Relaxed surfaces of W5Mo4 (I4/mmm)

Miller indices refer to the conventional cell with roughly a = 9.5 Å, c = 3.2 Å. A slab's termination, or an adsorbate's site, needn't be the most stable one. Unless it was free, the lattice is the bulk crystal's, which may come from another functional.

A (110) slab with C added as an adsorbate (CMo16W20), relaxed in r2SCAN with the first 18 atoms held:
37
Lattice="6.3191 0 0 1.5798 6.7075 0 0 0 25.9209" pbc="T T F"
W 1.58 0 6.207
W 4.739 0 6.207
Mo 3.159 2.218 6.203
Mo 6.319 2.218 6.203
Mo 1.58 4.49 6.203
Mo 4.74 4.49 6.203
W 1.58 2.237 8.344
W 4.739 2.237 8.344
W 3.16 4.47 8.344
W 6.319 4.47 8.344
W 0 0 8.356
W 3.16 0 8.356
W 1.58 0 10.592
W 4.739 0 10.592
Mo 3.159 2.237 10.592
Mo 6.319 2.237 10.592
Mo 1.58 4.471 10.592
Mo 4.739 4.471 10.592
W 3.164 0.002 12.825
Mo 1.58 2.237 12.836
Mo 4.739 2.249 12.821
Mo 3.159 4.47 12.836
Mo 6.32 4.458 12.821
W 7.895 6.705 12.825
W 4.739 0 14.993
W 1.58 -0.001 15.054
W 3.16 2.245 15.098
W 6.319 2.232 15.085
W 1.58 4.461 15.098
W 4.739 4.474 15.084
W 3.211 0 17.231
Mo 4.73 2.261 17.217
Mo 6.329 4.446 17.218
W 7.848 6.704 17.232
Mo 1.596 2.183 17.308
Mo 3.144 4.522 17.308
C 3.16 6.701 18.361

A (110) slab with C added as an adsorbate (CMo16W20), relaxed in r2SCAN with the first 18 atoms held:
37
Lattice="6.3191 0 0 1.5798 6.7075 0 0 0 25.9209" pbc="T T F"
W 1.58 0 6.207
W 4.739 0 6.207
Mo 3.159 2.218 6.203
Mo 6.319 2.218 6.203
Mo 1.58 4.49 6.203
Mo 4.74 4.49 6.203
W 1.58 2.237 8.344
W 4.739 2.237 8.344
W 3.16 4.47 8.344
W 6.319 4.47 8.344
W 0 0 8.356
W 3.16 0 8.356
W 1.58 0 10.592
W 4.739 0 10.592
Mo 3.159 2.237 10.592
Mo 6.319 2.237 10.592
Mo 1.58 4.471 10.592
Mo 4.739 4.471 10.592
Mo 1.587 2.238 12.825
Mo 4.733 2.235 12.822
Mo 3.158 4.48 12.82
Mo 6.318 4.468 12.83
W 1.58 6.706 12.834
W 4.741 6.701 12.825
W 3.161 2.243 15.002
W 6.318 2.233 15.057
W 1.581 4.479 15.094
W 4.74 4.465 15.077
W 3.16 6.704 15.078
W 6.32 6.697 15.083
Mo 1.612 2.238 17.218
Mo 4.712 2.235 17.22
Mo 3.159 4.491 17.246
W 4.754 6.665 17.196
Mo 6.327 4.456 17.294
W 7.879 6.685 17.334
C 6.329 1.87 18.336

A (110) slab with O added as an adsorbate (Mo16OW20), relaxed in r2SCAN with the first 18 atoms held:
37
Lattice="6.3191 0 0 1.5798 6.7075 0 0 0 25.9209" pbc="T T F"
W 1.58 0 6.207
W 4.739 0 6.207
Mo 3.159 2.218 6.203
Mo 6.319 2.218 6.203
Mo 1.58 4.49 6.203
Mo 4.74 4.49 6.203
W 1.58 2.237 8.344
W 4.739 2.237 8.344
W 3.16 4.47 8.344
W 6.319 4.47 8.344
W 0 0 8.356
W 3.16 0 8.356
W 1.58 0 10.592
W 4.739 0 10.592
Mo 3.159 2.237 10.592
Mo 6.319 2.237 10.592
Mo 1.58 4.471 10.592
Mo 4.739 4.471 10.592
W 6.314 0.002 12.826
Mo 1.579 2.235 12.832
Mo 4.738 2.247 12.823
Mo 3.159 4.476 12.829
Mo 6.318 4.462 12.821
W 4.744 6.705 12.827
W 6.32 6.699 15.038
W 3.161 2.224 15.078
W 6.32 2.225 15.086
W 1.575 4.472 15.08
W 4.743 4.472 15.086
W 3.162 6.704 15.081
Mo 4.743 2.191 17.2
Mo 3.146 4.361 17.217
Mo 6.328 4.507 17.225
Mo 1.577 2.265 17.252
W 4.753 6.706 17.278
W 7.888 6.69 17.282
O 1.587 0.473 18.431

A (110) slab with O added as an adsorbate (Mo16OW20), relaxed in r2SCAN with the first 18 atoms held:
37
Lattice="6.3191 0 0 1.5798 6.7075 0 0 0 25.9209" pbc="T T F"
W 1.58 0 6.207
W 4.739 0 6.207
Mo 3.159 2.218 6.203
Mo 6.319 2.218 6.203
Mo 1.58 4.49 6.203
Mo 4.74 4.49 6.203
W 1.58 2.237 8.344
W 4.739 2.237 8.344
W 3.16 4.47 8.344
W 6.319 4.47 8.344
W 0 0 8.356
W 3.16 0 8.356
W 1.58 0 10.592
W 4.739 0 10.592
Mo 3.159 2.237 10.592
Mo 6.319 2.237 10.592
Mo 1.58 4.471 10.592
Mo 4.739 4.471 10.592
W 0.001 0.002 12.832
Mo 1.587 2.234 12.824
Mo 4.735 2.239 12.825
Mo 3.161 4.477 12.823
Mo 6.32 4.463 12.831
W 4.741 6.697 12.825
W 3.159 2.246 15.045
W 1.579 0.008 15.073
W 4.74 0.01 15.07
W 6.317 2.239 15.091
W 1.584 4.463 15.077
W 4.738 4.464 15.083
W 3.15 0.017 17.191
Mo 3.153 4.447 17.217
Mo 6.329 4.583 17.236
Mo 1.603 2.244 17.285
Mo 4.712 2.221 17.281
W 1.592 6.67 17.26
O 6.309 1.621 18.427

A (110) slab with O added as an adsorbate (Mo16OW20), relaxed in r2SCAN with the first 18 atoms held:
37
Lattice="6.3191 0 0 1.5798 6.7075 0 0 0 25.9209" pbc="T T F"
W 1.58 0 6.207
W 4.739 0 6.207
Mo 3.159 2.218 6.203
Mo 6.319 2.218 6.203
Mo 1.58 4.49 6.203
Mo 4.74 4.49 6.203
W 1.58 2.237 8.344
W 4.739 2.237 8.344
W 3.16 4.47 8.344
W 6.319 4.47 8.344
W 0 0 8.356
W 3.16 0 8.356
W 1.58 0 10.592
W 4.739 0 10.592
Mo 3.159 2.237 10.592
Mo 6.319 2.237 10.592
Mo 1.58 4.471 10.592
Mo 4.739 4.471 10.592
W 6.315 0.001 12.825
Mo 1.58 2.236 12.832
Mo 4.738 2.249 12.821
Mo 3.159 4.471 12.832
Mo 6.32 4.459 12.821
W 4.743 6.706 12.825
W 4.739 0 15.023
W 1.58 0 15.073
W 3.16 2.234 15.091
W 6.321 2.23 15.091
W 1.579 4.474 15.091
W 4.738 4.477 15.091
Mo 4.735 2.201 17.214
Mo 6.323 4.506 17.214
W 6.286 0.001 17.268
Mo 1.589 2.276 17.252
Mo 3.15 4.431 17.252
W 4.773 6.707 17.268
O 1.58 0 18.436
